Relaxed structures from a DFT study of La on Mo's site in a stack of amorphous Al2O3 between Mo(110) electrodes

They can include metastable forms and reference structures, such as a clean host or a free molecule. Learned potentials proposed many of the starting structures, and made any amorphous part.

A periodic cell (Al66LaMo79O99), relaxed in r2SCAN:
245
Lattice="10.3305 0 0 -0.961 10.8722 0 0.2817 -0.5914 27.2371" pbc="T T T"
Mo 1.192 0.704 0.007
Mo 8.676 4.158 0.025
Mo 0.759 6.125 0.038
Mo 5.397 10.513 0.028
Mo 8.87 1.385 0.059
Mo 3.576 2.787 0.052
Mo 6.036 4.921 0.081
Mo 8.477 6.819 0.054
Mo 2.399 1.777 2.139
Mo 6.943 8.598 2.123
Mo 4.3 9.274 2.138
Mo 1.68 9.925 2.131
Mo 7.686 0.448 2.18
Mo 5.021 1.126 2.167
Mo 10.11 2.453 2.192
Mo 7.437 3.125 2.194
Mo 4.8 3.831 2.155
Mo 2.172 4.484 2.159
Mo -0.436 5.126 2.179
Mo 7.216 5.891 2.203
Mo 4.546 6.542 2.177
Mo 1.914 7.184 2.16
Mo 9.614 7.873 2.188
Mo 9.384 10.595 2.193
Mo 3.825 0.08 4.37
Mo 1.191 0.723 4.415
Mo 8.872 1.418 4.423
Mo 6.232 2.108 4.407
Mo 3.583 2.78 4.392
Mo 0.952 3.437 4.374
Mo 8.639 4.134 4.41
Mo 5.994 4.823 4.413
Mo 3.355 5.489 4.377
Mo 0.712 6.171 4.38
Mo 8.393 6.867 4.363
Mo 5.742 7.558 4.401
Mo 3.106 8.232 4.388
Mo 0.48 8.885 4.405
Mo 8.134 9.582 4.407
Mo 5.51 10.27 4.381
Mo 5.033 1.06 6.594
Mo 2.397 1.785 6.625
Mo 2.156 4.498 6.603
Mo 9.866 5.132 6.572
Mo 7.159 5.794 6.588
Mo 4.526 6.538 6.584
Mo 1.887 7.18 6.617
Mo 9.599 7.906 6.599
Mo 6.911 8.555 6.609
Mo 4.274 9.247 6.596
Mo 1.684 9.882 6.64
Mo 9.329 10.588 6.637
Mo 7.691 0.408 6.677
Mo 10.07 2.459 6.655
Mo 7.456 3.12 6.652
Mo 4.806 3.786 6.662
Mo 8.426 6.715 8.646
Mo 5.577 7.448 8.634
Mo 1.139 0.608 8.724
Mo 3.279 5.388 8.713
Mo 3.796 0.03 8.82
Mo 3.63 2.692 8.783
Mo 0.475 8.943 8.767
Mo 9.123 1.509 8.889
Mo 6.178 2.063 8.936
Mo 0.941 3.601 8.884
Mo 8.745 4.221 8.888
Mo 5.923 4.817 8.874
Mo 0.639 6.253 8.873
Mo 3.001 8.078 8.857
Mo 5.41 10.376 8.903
La 7.852 9.269 9.604
O 7.156 3.592 10.024
O 2.687 4.009 10.224
O 9.827 3.142 10.368
O 1.303 7.755 10.393
O 4.305 7.647 10.688
Al 4.744 1.391 11.048
O 3.765 -0.2 11.103
Al 4.204 9.442 11.062
Al 8.474 6.491 11.167
Al 10.412 0.111 11.26
Al 7.395 0.744 11.315
O 5.516 4.889 11.271
Al 5.372 6.571 11.578
Al 6.943 3.9 11.782
O 7.004 7.261 11.929
O 3.361 2.052 11.983
Al 2.685 3.652 11.954
O 8.102 2.275 12.12
O 8.402 4.93 12.118
Al 0.739 8.099 12.061
O 0.331 9.85 12.125
O 7.864 10.598 12.108
Al 2.404 0.514 12.177
O 0.732 1.438 12.243
Al 9.999 2.961 12.214
O 5.868 0.918 12.476
O 9.629 7.113 12.453
O 1.071 4.063 12.581
O 4.079 9.34 12.864
O 4.971 6.897 13.31
O 1.866 7.637 13.417
O 6.367 3.504 13.479
O 3.375 4.273 13.472
Al 9.085 5.716 13.578
Al 4.911 0.047 13.706
Al 6.688 7.408 13.704
O 3.1 0.134 13.801
Al 3.614 7.929 13.76
Al 7.717 2.425 13.89
Al 7.916 10.354 13.878
O 9.268 3.284 14.036
O 6.992 8.977 14.247
Al 4.84 3.787 14.348
Al 1.702 4.539 14.287
O 7.652 6.15 14.545
O 7.88 0.83 14.647
O 0.175 5.655 14.558
O 10.419 -0.268 14.811
Al 1.879 -0.26 15.008
Al 1.16 7.105 15.13
O 4.644 2.292 15.209
O 2.455 5.855 15.349
O 4.525 10.482 15.289
O 1.224 3.24 15.363
O 5.233 5.187 15.38
O 3.892 7.989 15.538
O 1.314 8.989 15.651
Al 9.756 3.511 15.779
Al 4.004 6.259 16.034
Al 7.041 0.003 16.07
O 2.092 1.01 16.224
O 7.951 3.841 16.191
Al 6.876 5.419 16.154
Al 9.955 0.012 16.533
Al 3.751 1.588 16.497
Al 3.758 9.458 16.657
O 7.523 9.967 16.667
O 0.375 7.026 16.786
O 9.875 1.783 16.869
Al 1.414 2.64 17.113
O 6.823 6.947 17.061
O 6.862 1.285 17.276
O 0.237 4.148 17.317
Al 0.79 8.621 17.401
O 4.327 0.247 17.452
Al 7.015 3.006 17.623
Al 6.836 8.577 17.631
O 5.303 9.554 17.582
O -0.274 10.021 17.59
O 3.156 2.811 17.69
O 6.079 4.465 17.681
O 4.085 6.279 17.735
Al 0.443 5.723 17.97
O 2.604 8.707 17.988
Al 5.753 0.349 18.611
Al 9.557 1.95 18.663
O 8.316 3.182 18.886
Al 5.332 5.558 18.874
O 1.79 6.203 19.008
Al 3.277 7.24 18.999
O 0.882 2.344 19.084
O 9.392 0.312 19.208
O 5.564 2.175 19.217
O 0.387 8.458 19.215
Al 3.972 2.941 19.258
O 9.604 5.934 19.272
O 7.409 8.617 19.325
Al -0.562 9.962 19.453
Al 2.184 9.652 19.603
Al 8.407 4.757 19.726
O 3.975 4.611 19.811
O 4.99 7.189 19.761
O 3.749 10.311 19.887
O 1.887 -0.054 20.03
O 6.925 0.312 20.024
O 6.726 5.228 20.071
Al 0.799 7.017 20.31
Al 7.41 10.201 20.394
Al 1.575 1.613 20.534
O 2.406 8.158 20.543
Al 6.474 7.682 20.635
O 3.247 2.124 20.681
Al 6.496 1.883 20.883
O 9.043 9.864 21.167
O 9.097 4.574 21.387
Al 3.211 5.035 21.389
Al 4.711 10.093 21.366
O 8.104 2.027 21.48
O 6.283 9.231 21.462
O 5.623 3.301 21.613
O -0.357 7.476 21.626
O 1.9 6.148 21.662
Al 6.164 4.992 21.903
O 7.278 6.643 21.939
O 0.559 2.037 21.973
O 5.393 0.857 22.138
Al 9.328 2.972 22.137
O 4.59 5.853 22.119
Al 4.181 2.435 22.246
Al 8.983 6.166 22.155
Al 2.631 7.725 22.348
O 3.89 8.97 22.475
O 2.911 3.744 22.553
Al -0.469 9.075 22.593
O 1.357 -0.285 23.434
O 1.211 8.31 23.476
O 8.375 8.869 23.642
Al 0.653 1.308 23.671
O 6.14 4.726 23.749
O 9.232 3.476 23.817
Al 4.755 5.976 23.936
O 8.896 6.144 23.894
O 9.262 0.935 24.048
O 4.35 2.168 24.007
O 3.299 7.134 24.047
O 5.824 7.412 23.988
O 5.724 10.227 23.983
Al 5.461 0.702 24.067
Al 7.567 7.318 24.147
Al 4.585 8.775 24.184
Al 7.455 10.268 24.239
Al 2.341 3.939 24.252
O 1.127 5.292 24.419
O 6.688 1.955 24.691
O 1.452 2.487 24.708
Al 1.486 9.81 24.714
O 3.286 10.233 24.677
Al 5.451 3.417 24.845
O 3.871 4.659 24.886
Al 9.709 4.869 24.908
Al 1.644 7.007 24.861
Al 8.428 2.333 24.977
O 7.692 7.405 25.942
O 4.884 8.423 26.006
O 7.462 10.124 25.994
Mo 1.217 2.776 27.036
Mo 4.088 -0.394 27.086
Mo 6.502 1.667 27.148
Mo 3.692 4.953 27.105
Mo 0.806 8.354 27.128
Mo 6.03 6.994 27.184
Mo 3.412 7.592 27.225
Mo 8.53 8.911 27.226

A periodic cell (Al66Mo80O99), relaxed in r2SCAN:
245
Lattice="10.3305 0 0 -0.961 10.8722 0 0.2817 -0.5914 27.2371" pbc="T T T"
Mo 1.213 0.749 0.025
Mo 8.693 4.204 0.032
Mo 0.779 6.171 0.047
Mo 3.158 8.229 0.003
Mo 5.415 10.556 0.039
Mo 8.888 1.429 0.065
Mo 3.598 2.833 0.065
Mo 6.051 4.972 0.092
Mo 8.5 6.866 0.062
Mo 6.973 8.655 2.13
Mo 1.715 9.979 2.144
Mo 7.716 0.506 2.189
Mo 5.052 1.189 2.175
Mo 2.426 1.83 2.154
Mo -0.194 2.518 2.196
Mo 7.465 3.184 2.205
Mo 4.829 3.899 2.171
Mo 2.205 4.545 2.174
Mo -0.409 5.185 2.192
Mo 7.246 5.949 2.21
Mo 4.577 6.605 2.199
Mo 1.943 7.238 2.176
Mo 9.645 7.931 2.199
Mo 4.323 9.335 2.152
Mo -0.917 10.655 2.195
Mo 3.86 0.143 4.395
Mo 1.234 0.796 4.413
Mo 8.906 1.489 4.432
Mo 6.263 2.183 4.409
Mo 3.616 2.853 4.412
Mo 0.987 3.506 4.391
Mo 8.67 4.214 4.424
Mo 6.028 4.889 4.429
Mo 3.387 5.558 4.415
Mo 0.752 6.239 4.399
Mo 8.418 6.941 4.379
Mo 5.772 7.623 4.415
Mo 3.142 8.296 4.413
Mo 0.515 8.957 4.419
Mo 8.172 9.652 4.416
Mo 5.544 10.33 4.394
Mo 5.079 1.124 6.623
Mo 2.425 1.843 6.645
Mo 10.107 2.542 6.647
Mo 2.199 4.574 6.628
Mo 9.887 5.216 6.587
Mo 7.202 5.9 6.62
Mo 4.602 6.63 6.628
Mo 9.645 7.958 6.612
Mo 6.966 8.669 6.635
Mo 4.325 9.315 6.638
Mo 9.388 10.678 6.637
Mo 7.707 0.508 6.661
Mo 7.495 3.211 6.678
Mo 4.84 3.862 6.684
Mo 1.934 7.261 6.654
Mo 1.709 9.952 6.652
Mo 1.24 0.715 8.747
Mo 8.453 6.914 8.657
Mo 3.792 0.073 8.825
Mo 9.081 1.442 8.848
Mo 3.663 2.758 8.805
Mo 3.314 5.458 8.75
Mo 5.72 7.584 8.766
Mo 0.413 9.002 8.835
Mo 6.186 2.092 8.928
Mo 0.938 3.667 8.867
Mo 8.753 4.27 8.883
Mo 5.949 4.926 8.902
Mo 0.645 6.297 8.902
Mo 3.107 8.13 8.855
Mo 8.165 9.671 8.879
Mo 5.551 10.4 8.934
O 7.15 3.628 9.995
O 2.706 4.044 10.237
O 9.804 3.079 10.281
O 1.308 7.751 10.37
O 4.32 7.693 10.734
Al 4.745 1.368 11.055
Al 4.257 9.479 11.11
O 2.802 10.631 11.057
Al 8.383 6.647 11.176
Al 9.289 10.564 11.206
Al 7.428 0.569 11.3
O 5.493 4.903 11.253
Al 5.32 6.567 11.646
Al 6.932 3.913 11.754
O 0.659 1.234 11.92
O 3.303 1.975 11.947
Al 2.66 3.581 11.935
O 8.094 2.199 12.036
O 6.929 7.23 12.036
Al 2.331 0.415 12.095
Al 9.976 2.777 12.118
O 8.354 4.963 12.059
Al 0.739 8.008 12.059
O 0.327 9.726 12.103
O 7.798 10.527 12.236
O 5.844 0.91 12.486
O 9.598 7.102 12.469
O 1.032 3.876 12.564
O 4.052 9.372 12.903
O 6.351 3.454 13.435
O 3.343 4.212 13.449
O 4.895 6.864 13.371
O 1.859 7.571 13.414
Al 9.042 5.68 13.536
O 3.01 0.096 13.756
Al 4.837 0.116 13.75
Al 7.673 2.308 13.798
Al 6.625 7.349 13.788
Al 3.581 7.957 13.785
O 9.224 3.147 14.013
Al 7.84 10.271 13.966
Al 4.818 3.713 14.312
Al 1.658 4.453 14.262
O 6.909 8.905 14.383
O 0.151 5.583 14.499
O 7.63 6.084 14.567
O 7.801 0.768 14.668
O 10.375 -0.312 14.83
Al 1.836 -0.313 14.998
O 4.593 2.155 15.094
Al 1.136 7.027 15.115
O 1.186 3.159 15.34
O 2.414 5.763 15.35
O 4.447 10.446 15.314
O 5.203 5.094 15.379
O 3.835 7.936 15.562
O 1.274 8.935 15.637
Al 9.713 3.421 15.754
Al 3.967 6.189 16.011
Al 6.985 -0.061 16.092
O 2.077 0.954 16.219
O 7.945 3.808 16.224
Al 6.856 5.35 16.162
Al 3.74 1.525 16.475
Al 9.931 -0.027 16.557
Al 3.717 9.413 16.671
O 7.499 9.94 16.7
O 0.354 6.966 16.773
O 9.849 1.741 16.873
Al 1.408 2.602 17.093
O 6.78 6.882 17.081
O 6.817 1.247 17.279
O 0.232 4.095 17.296
Al 0.762 8.567 17.392
O 4.295 0.213 17.483
Al 7.01 2.962 17.637
Al 6.81 8.528 17.628
O 5.278 9.514 17.57
O -0.284 9.979 17.593
O 3.165 2.78 17.65
O 6.046 4.402 17.683
O 4.061 6.234 17.717
Al 0.434 5.666 17.962
O 2.578 8.668 17.988
Al 5.733 0.327 18.622
Al 9.56 1.925 18.667
O 8.306 3.142 18.907
Al 5.326 5.538 18.85
O 1.774 6.164 19.006
Al 3.26 7.198 18.986
O 0.891 2.31 19.073
O 9.391 0.286 19.213
O 5.554 2.147 19.231
Al 3.965 2.921 19.238
O 0.365 8.414 19.211
O 9.599 5.889 19.266
O 7.393 8.582 19.319
Al -0.565 9.928 19.453
Al 2.182 9.625 19.594
Al 8.393 4.731 19.727
O 4.971 7.165 19.741
O 3.969 4.589 19.805
O 3.746 10.28 19.894
O 1.884 -0.087 20.032
O 6.922 0.289 20.028
O 6.716 5.225 20.057
Al 0.789 6.986 20.308
Al 7.404 10.167 20.389
Al 1.576 1.586 20.531
O 2.397 8.132 20.537
Al 6.456 7.649 20.624
O 3.243 2.11 20.675
Al 6.497 1.865 20.887
O 9.038 9.835 21.166
O 9.071 4.555 21.393
Al 3.212 5.022 21.383
Al 4.712 10.077 21.368
O 8.099 1.997 21.505
O 6.274 9.199 21.456
O 5.63 3.292 21.612
O -0.362 7.451 21.631
O 1.899 6.129 21.665
Al 6.162 4.983 21.901
O 7.266 6.624 21.936
O 0.559 2.028 21.969
O 5.391 0.847 22.136
Al 9.322 2.955 22.144
O 4.588 5.848 22.116
Al 4.184 2.428 22.24
Al 8.967 6.15 22.16
Al 2.631 7.713 22.342
O 3.886 8.963 22.48
O 2.917 3.736 22.553
Al -0.464 9.06 22.593
O 1.362 -0.286 23.44
O 1.213 8.308 23.469
O 8.378 8.877 23.648
Al 0.666 1.312 23.673
O 6.138 4.723 23.75
O 9.242 3.486 23.82
Al 4.758 5.976 23.935
O 8.89 6.148 23.902
O 4.364 2.171 24.005
O 5.829 7.41 24.001
O 5.735 10.231 23.975
Al 5.473 0.708 24.062
O 9.275 0.949 24.057
O 3.304 7.136 24.052
Al 2.345 3.947 24.25
Al 7.572 7.33 24.162
Al 4.592 8.779 24.186
Al 7.464 10.283 24.243
O 1.135 5.302 24.428
O 6.699 1.961 24.704
O 1.461 2.493 24.711
Al 1.498 9.81 24.712
O 3.295 10.246 24.681
Al 5.454 3.42 24.848
O 3.874 4.663 24.894
Al 9.717 4.88 24.913
Al 1.652 7.021 24.869
Al 8.44 2.35 24.984
O 7.71 7.448 25.954
O 4.906 8.459 26.012
O 7.47 10.165 26.001
Mo 4.105 -0.346 27.09
Mo 1.232 2.827 27.061
Mo 3.707 5 27.116
Mo 0.832 8.399 27.133
Mo 6.514 1.715 27.158
Mo 6.05 7.043 27.2
Mo 8.552 8.961 27.232
